Relaxed structures: AlAs/In0.3125Al0.6875As on AlAs(001)

Each layer is strained to the substrate's lattice, and an alloy is one quasirandom cell.

A superlattice of the two layers (Al39As48In9), relaxed in r2SCAN:
96
Lattice="8.0115 0 0 0 8.0115 0 0 0 34.7574" pbc="T T T"
Al 0.022 4.021 0.729
Al 3.986 4.022 0.742
Al 0.022 7.993 0.688
Al 3.987 7.995 0.728
As 6.013 4.007 2.118
As 1.994 7.993 2.145
As 6.02 8.01 2.099
As 2.001 4.023 2.165
Al 2.001 1.998 3.54
Al 6.013 1.999 3.524
Al 6.013 6.012 3.528
Al 2 6.013 3.573
As 4.011 2 4.942
As 8.008 2.002 4.947
As 4.018 6.011 4.955
As 8 6.01 4.96
Al 4.01 0.003 6.361
Al 8.008 0.003 6.361
Al 4.01 4.003 6.36
Al 8.008 4.003 6.36
As 2.002 0 7.765
As 6.01 0.001 7.771
As 2.001 4.005 7.77
As 6.011 4.004 7.775
Al 1.999 1.999 9.179
Al 6.013 2 9.18
Al 1.999 6.012 9.18
Al 6.012 6.012 9.18
As 4.008 1.999 10.577
As 8.009 1.992 10.597
As 4.007 6.012 10.582
As 8.01 6.019 10.601
Al 4.009 0.003 11.991
Al 8.007 0.003 12.033
Al 4.009 4.003 11.979
Al 8.007 4.003 11.992
As 2.025 0.008 13.419
As 5.984 0.002 13.439
As 2.008 3.997 13.379
As 6.002 4.004 13.4
Al 2.025 2.021 14.822
Al 5.984 2.021 14.839
Al 2.024 5.991 14.79
Al 5.984 5.991 14.832
As 0.019 6.005 16.145
As 0.007 2.007 16.175
As 3.98 5.907 16.247
As 3.996 2.103 16.277
In 0.031 4.019 17.799
Al 3.976 4.02 17.797
In 0.036 7.998 17.786
In 3.973 7.999 17.789
As 5.911 4.1 19.262
As 2.101 4.003 19.384
As 6.013 7.922 19.353
As 2.003 0.006 19.475
Al 2.015 2.022 20.841
In 5.995 2.028 20.82
Al 2.015 5.992 20.828
Al 5.996 5.989 20.783
As 4.029 6.006 22.232
As 7.988 5.992 22.214
As 0.089 2.011 22.339
As 3.913 2.005 22.358
Al 4.014 4.039 23.689
Al 8.001 4.036 23.69
Al 4.013 7.977 23.687
Al 8.001 7.975 23.688
As 2.004 4.118 25.046
As 6.005 4.006 25.121
As 2.012 7.901 25.064
As 5.994 8.011 25.139
In 2.025 2.015 26.558
Al 5.987 2.015 26.565
Al 2.02 5.997 26.56
Al 5.99 5.996 26.559
As 0.009 6.008 27.905
As 7.913 1.999 28.023
As 3.994 5.911 27.996
As 4.105 2.1 28.114
In 0.008 4.043 29.591
Al 4.003 4.043 29.579
In 0.01 7.97 29.59
In 4.002 7.975 29.58
As 2.107 4.01 31.138
As 5.907 4.132 31.082
As 2.009 0.002 31.24
As 6.009 7.896 31.186
Al 2.023 2.028 32.596
In 5.993 2.034 32.601
Al 2.023 5.988 32.598
Al 5.992 5.985 32.641
As 0.013 5.983 34.018
As 0.103 2.023 34.094
As 3.905 2.009 34.133
As 3.995 6.002 34.058
